Relaxed surfaces of SnScAgSe4 (Imma)

Miller indices refer to the conventional cell with roughly a = 8.0 Å, b = 8.0 Å, c = 11.3 Å. A slab's termination, or an adsorbate's site, needn't be the most stable one. Unless it was free, the lattice is the bulk crystal's, which may come from another functional.

A (011) slab (8 Ag, 8 Sc, 32 Se and 8 Sn atoms), relaxed in r2SCAN with the first 14 atoms held:
56
Lattice="7.9813 0 0 0.1208 13.7536 0 0 0 28.0036" pbc="T T F"
Se 0.032 0.018 12.914
Se 4.083 6.895 12.914
Se 5.889 3.366 13.045
Se 1.959 10.242 13.045
Se 4.02 0.149 13.071
Se 2.169 3.388 13.071
Se 0.09 7.026 13.071
Se 6.22 10.264 13.071
Ag 7.977 4.559 14.002
Ag 4.047 11.436 14.002
Sn 4.057 2.319 14.751
Sn 0.127 9.196 14.751
Ag 0.137 0.078 15.5
Ag 4.188 6.955 15.5
Sn 3.68 6.898 8.155
Sn 8.022 13.677 8.284
Ag 0.064 4.513 9.233
Se 5.579 5.325 9.241
Ag 4.075 11.416 9.444
Ag 7.296 7.195 9.466
Se 0.494 9.388 9.71
Se 7.99 2.086 9.894
Se 4.137 8.943 9.89
Se 1.979 12.724 9.909
Se 3.961 2.245 9.961
Se 2.092 5.79 10.01
Se 6.213 12.65 9.974
Sc 4.078 4.493 11.422
Sn 2.072 1.185 11.526
Sc 5.973 1.163 11.462
Sc 2.067 8.106 11.455
Sc 0.144 11.471 11.459
Sn 6.013 8.093 11.707
Se 6.046 1.353 16.414
Se 4.167 4.512 16.396
Se 6.284 8.151 16.393
Se 2.238 1.234 16.472
Se 1.977 8.067 16.462
Se 0.161 11.353 16.498
Se 4.247 11.505 16.547
Se 0.223 4.683 16.57
Sc 4.18 0.098 17.956
Sc 2.274 3.433 17.994
Sn 6.214 3.641 18.107
Sc 7.981 6.935 18.146
Sc 6.015 10.227 18.125
Sn 2.215 10.313 18.077
Ag 3.634 6.616 18.304
Se 5.873 5.898 19.414
Se 4.037 8.917 19.405
Se 4.291 2.361 19.456
Se 0.141 9.268 19.506
Se 2.77 12.48 19.749
Se 0.387 3.138 19.877
Se 1.471 5.273 19.897
Se 5.111 12.227 19.955

A (011) slab (4 Ag, 4 Sc, 16 Se and 4 Sn atoms), relaxed in r2SCAN with the first 11 atoms held:
28
Lattice="7.9207 0 0 3.9603 6.9294 0 0 0 27.2544" pbc="T T F"
Se 7.921 0.037 12.165
Se 6.056 3.564 12.322
Se 9.786 3.564 12.322
Se 7.921 6.783 12.296
Ag 3.96 2.259 13.253
Sn 7.921 4.673 14.002
Ag 7.921 0.158 14.751
Se 7.921 2.564 15.708
Se 6.056 5.782 15.682
Se 9.786 5.782 15.682
Se 3.96 2.38 15.839
Sn 3.96 6.835 7.526
Ag 3.96 2.299 8.668
Se 1.812 1.079 9.148
Se 6.109 1.079 9.148
Se 7.921 4.616 9.21
Se 3.96 4.757 9.217
Sc 5.978 5.776 10.707
Sc 9.863 5.776 10.707
Sn 7.921 2.402 10.767
Sn 3.96 0.105 17.39
Sc 5.936 3.519 17.361
Sc 9.905 3.519 17.361
Ag 3.96 6.668 17.745
Se 1.94 1.195 18.758
Se 5.981 1.195 18.758
Se 7.921 4.72 18.757
Se 3.96 4.33 18.935

A (001) slab (8 Ag, 8 Sc, 32 Se and 8 Sn atoms), relaxed in r2SCAN with the first 16 atoms held:
56
Lattice="8.0477 0 0 0 15.8413 0 0 0 26.1829" pbc="T T F"
Ag 6.036 0 11.634
Ag 6.036 7.921 11.634
Se 2.012 2.095 13.091
Se 2.012 5.825 13.091
Se 2.012 10.016 13.091
Se 2.012 13.746 13.091
Se 6.036 2.095 13.237
Sn 0 3.96 13.164
Sn 4.024 3.96 13.164
Se 6.036 5.825 13.237
Se 6.036 10.016 13.237
Sn 0 11.881 13.164
Sn 4.024 11.881 13.164
Se 6.036 13.746 13.237
Ag 2.012 0 14.695
Ag 2.012 7.921 14.695
Se 6.032 1.77 7.221
Se 6.031 14.068 7.212
Se 2.01 1.825 7.535
Se 2.006 14.008 7.53
Se 2.013 5.918 7.582
Sn 0.16 7.918 7.641
Sn 3.855 7.929 7.644
Se 2.001 9.933 7.581
Sn 4.058 15.838 7.83
Sn 8.005 15.839 7.829
Ag 6.027 12.712 9.336
Ag 6.034 3.12 9.352
Sc 2.012 5.987 10.226
Sc 2.003 9.856 10.22
Sc 2.012 2.086 10.291
Se 0.197 7.92 10.337
Se 3.82 7.929 10.339
Sc 2.009 13.755 10.279
Se 0.221 15.839 10.401
Se 3.8 15.835 10.4
Se 0.135 3.994 10.454
Se 3.884 3.995 10.452
Se 3.882 11.846 10.453
Se 0.124 11.852 10.459
Se 7.719 15.809 15.628
Sc 6.063 6.167 15.847
Se 7.677 3.918 15.891
Sc 6.055 9.654 15.855
Sc 5.789 14.005 15.93
Se 4.292 4.029 15.951
Se 4.282 11.796 15.955
Se 7.628 11.929 15.991
Sc 5.818 1.842 16.137
Se 4.212 7.913 16.236
Se 7.896 7.919 16.266
Se 4.025 15.807 16.288
Ag 1.951 3.987 16.548
Ag 1.933 11.831 16.503
Se 7.378 15.354 17.943
Se 6.484 1.549 18.688

A (010) slab (6 Ag, 6 Sc, 24 Se and 6 Sn atoms), relaxed in r2SCAN with the first 18 atoms held:
42
Lattice="7.9207 0 0 0 11.2829 0 0 0 26.8077" pbc="T T F"
Se 3.96 8.349 11.31
Se 0 8.575 11.31
Sn 0 0 11.474
Sn 3.96 5.641 11.474
Se 0 2.708 11.638
Se 3.96 2.933 11.638
Se 1.865 0.073 13.486
Se 6.056 0.073 13.486
Sc 1.98 2.821 13.486
Sc 5.941 2.821 13.486
Se 2.095 5.569 13.486
Se 5.825 5.569 13.486
Ag 0 7.172 13.486
Ag 3.96 9.752 13.486
Se 0 2.708 15.334
Se 3.96 2.933 15.334
Sn 0 0 15.498
Sn 3.96 5.641 15.498
Sn 3.981 6.024 7.403
Sn 0.002 10.895 7.403
Se 7.917 8.245 7.585
Se 3.961 8.675 7.58
Se 2.161 5.735 9.429
Sc 1.985 8.449 9.409
Sc 5.937 8.466 9.413
Se 1.81 11.171 9.447
Se 6.114 11.182 9.444
Se 5.781 5.747 9.457
Ag 3.958 1.175 9.833
Ag 0.01 4.451 9.822
Se 4.262 8.328 15.512
Se 0.351 8.541 15.627
Ag 7.896 5.416 15.733
Ag 4.337 1.062 16.953
Sc 6.21 8.538 17.214
Se 2.017 5.654 17.308
Se 2.131 11.042 17.335
Sc 2.439 8.255 17.403
Se 5.788 5.758 17.629
Se 6.35 11.088 17.657
Se 4.684 7.387 18.997
Se 1.463 9.797 19.215

A (121) slab (6 Ag, 6 Sc, 24 Se and 6 Sn atoms), relaxed in r2SCAN with the first 18 atoms held:
42
Lattice="7.9813 0 0 3.9365 13.1788 0 0 0 25.1123" pbc="T T F"
Se 6.156 8.968 10.792
Se 9.876 8.975 10.825
Se 4.02 2.292 10.869
Se 8.013 2.328 11.07
Ag 3.926 4.896 11.287
Sn 2.029 0.623 11.751
Sc 6.019 0.623 11.751
Sn 7.988 7.212 11.751
Ag 4.067 9.528 12.215
Se 7.962 12.096 12.433
Se 3.974 12.132 12.634
Se 6.099 5.449 12.678
Se 1.838 5.456 12.711
Sc 7.984 3.606 13.461
Se 1.888 1.763 14.243
Se 6.15 1.756 14.21
Se 7.95 8.259 14.288
Se 3.962 8.295 14.489
Se 3.813 9.1 7.066
Se 7.65 9.933 7.53
Se 8.222 6.361 8.252
Sc 6.052 8.139 8.323
Sn 4.173 1.107 8.42
Ag 4.097 11.141 8.532
Sn 2.477 7.619 8.645
Se 4.365 5.955 8.901
Se 9.982 12.564 9.345
Se 6.023 12.705 9.311
Ag 8.368 4.549 9.95
Sc 7.951 10.881 9.9
Ag 3.995 3.135 14.707
Ag 7.743 10.958 14.824
Sc 2.019 6.488 15.102
Sn 11.821 12.972 15.099
Sn 5.995 6.588 15.336
Se 8.031 4.891 15.906
Se 3.98 5.118 16.234
Se 10.037 11.483 16.217
Se 5.806 11.886 16.386
Sc 4.126 9.872 16.575
Se 6.104 8.204 17.54
Se 3.945 8.106 18.431

A (211) slab (16 Ag, 16 Sc, 64 Se and 16 Sn atoms), relaxed in r2SCAN with the first 42 atoms held:
112
Lattice="13.8589 0 0 -4.5125 15.3115 0 0 0 28.4571" pbc="T T F"
Se 3.564 7.302 11.807
Se 1.308 14.958 11.807
Ag 2.414 2.69 12.146
Ag 0.158 10.346 12.146
Sn 6.929 2.049 12.534
Sc -1.128 5.877 12.534
Sc 5.801 5.877 12.534
Sn 4.673 9.704 12.534
Sc -3.384 13.532 12.534
Sc 3.545 13.532 12.534
Ag 11.445 1.408 12.921
Ag 9.188 9.063 12.921
Se 8.038 4.451 13.261
Se 5.782 12.107 13.261
Se 9.039 0.589 13.416
Se 6.783 8.245 13.416
Se 2.293 0.477 13.484
Se 1.109 4.571 13.458
Se 0.037 8.133 13.484
Se -1.147 12.226 13.458
Sn 2.337 6.901 14.229
Sn 0.08 14.557 14.229
Se 5.82 1.575 14.999
Se 11.749 5.557 15.041
Se 4.636 5.669 14.973
Se 3.564 9.231 14.999
Se 9.493 13.213 15.041
Se 2.38 13.325 14.973
Se 12.75 1.695 15.196
Se 10.494 9.351 15.196
Ag 9.344 4.739 15.536
Ag 7.088 12.394 15.536
Sc 1.128 0.27 15.923
Sc 8.058 0.27 15.923
Sn 0 4.097 15.923
Sc -1.128 7.925 15.923
Sc 5.801 7.925 15.923
Sn -2.256 11.753 15.923
Ag 4.515 3.456 16.311
Ag 2.259 11.112 16.311
Se 1.109 6.5 16.65
Se -1.147 14.156 16.65
Sn 2.603 3.075 7.485
Se 1.597 11.242 7.713
Se 2.927 9.312 7.865
Se 12.007 1.465 8.041
Se 4.848 1.712 7.95
Se 9.762 9.094 7.999
Se 3.664 5.313 8.38
Se 10.517 5.254 8.437
Se 8.248 12.869 8.446
Sc 5.532 3.831 9.251
Ag 7.71 8.469 9.338
Sc 3.574 11.413 9.288
Ag 9.913 0.913 9.379
Sc 12.586 3.754 9.369
Sn 11.493 7.731 9.448
Sc 10.415 11.32 9.354
Sn 9.191 15.292 9.387
Ag 2.203 7.382 9.5
Se 1.094 2.401 9.839
Ag 4.129 0.206 9.89
Se -0.155 6.209 9.941
Se -1.182 10.04 9.864
Se -2.425 13.875 9.91
Se 7.988 2.53 10.02
Se 6.945 6.078 10.019
Se 4.7 13.769 10.019
Se 5.839 10.121 10.053
Sn 9.191 4.83 10.747
Sn 6.964 12.458 10.781
Se 4.805 3.502 11.745
Se 11.505 3.63 11.688
Se 2.556 11.165 11.673
Se 9.271 11.283 11.678
Se 8.169 14.776 11.737
Se 10.417 7.1 11.759
Se 2.125 2.644 16.712
Se 8.106 6.682 16.72
Se 5.859 14.358 16.698
Se 9.283 2.516 16.769
Se 7.005 10.174 16.779
Se -0.139 10.293 16.784
Sn 11.597 1.316 17.71
Sn 9.312 9 17.676
Se -0.016 0.068 18.438
Se -1.058 3.616 18.437
Se 11.576 7.689 18.438
Se 10.436 11.337 18.404
Se 4.842 7.583 18.547
Se 2.572 15.248 18.516
Se 5.836 3.745 18.618
Ag 2.8 5.94 18.567
Se 3.599 11.418 18.593
Sn 4.783 13.727 19.009
Ag 0.214 14.075 18.957
Sc 8.203 2.393 19.088
Ag 10.875 5.233 19.078
Sn 7.085 6.166 19.07
Sc 5.861 10.138 19.103
Ag 8.566 12.988 19.119
Sc 1.398 2.315 19.206
Sc -1.158 10.044 19.169
Se 10.272 0.892 20.02
Se 8.028 8.589 20.011
Se 3.266 0.833 20.077
Se 8.781 4.681 20.416
Se 2.081 4.434 20.507
Se 6.514 12.363 20.458
Se -0.51 12.145 20.592
Se 0.819 10.216 20.745
Sn 4.327 3.071 20.972

A (110) slab (8 Ag, 8 Sc, 32 Se and 8 Sn atoms), relaxed in r2SCAN with the first 16 atoms held:
56
Lattice="7.9813 0 0 0.0125 15.9626 0 0 0 26.42" pbc="T T F"
Ag 4.061 1.894 11.799
Ag 4.067 9.876 11.799
Se 7.956 4.121 13.095
Se 7.95 7.841 13.128
Se 7.962 12.102 13.095
Se 7.956 15.822 13.128
Sc 1.968 5.954 13.21
Sn 5.959 5.954 13.21
Sc 1.974 13.936 13.21
Sn 5.965 13.936 13.21
Se 3.968 4.068 13.292
Se 3.962 7.787 13.325
Se 3.974 12.049 13.292
Se 3.968 15.769 13.325
Ag 7.85 2.033 14.621
Ag 7.857 10.014 14.621
Se 3.916 0.261 7.191
Se 3.944 3.77 7.292
Se 7.977 3.776 7.604
Se 7.967 0.1 7.692
Sn 2.049 2.009 7.862
Sc 5.905 2.009 7.859
Ag 3.978 5.295 9.295
Ag 3.972 14.836 9.295
Se 6.142 9.99 10.033
Se 1.875 10.007 10.17
Sc 0.009 4.081 10.287
Sn 7.972 15.883 10.349
Se 6.19 2.023 10.426
Se 1.829 1.99 10.476
Se 1.799 6.104 10.467
Se 6.133 6.078 10.479
Sc 0.023 11.836 10.532
Se 1.838 13.888 10.454
Se 6.09 13.904 10.457
Sn 0.011 8.257 10.577
Sn 3.932 11.633 15.843
Se 2.101 1.937 15.944
Sc 3.92 8.054 15.888
Se 5.791 13.812 15.941
Se 5.722 1.904 15.994
Se 2.105 6.002 15.966
Se 5.834 5.986 15.963
Se 2.143 13.786 15.953
Sn 3.952 4.007 16.071
Sc 3.934 15.808 16.133
Se 2.068 9.882 16.25
Se 5.782 9.899 16.387
Ag 7.952 5.054 17.125
Ag 7.946 14.595 17.125
Sn 1.882 1.918 18.558
Sc 6.006 1.918 18.561
Se 3.945 3.827 18.728
Se 3.935 0.152 18.816
Se 7.968 0.157 19.128
Se 0.014 3.666 19.229
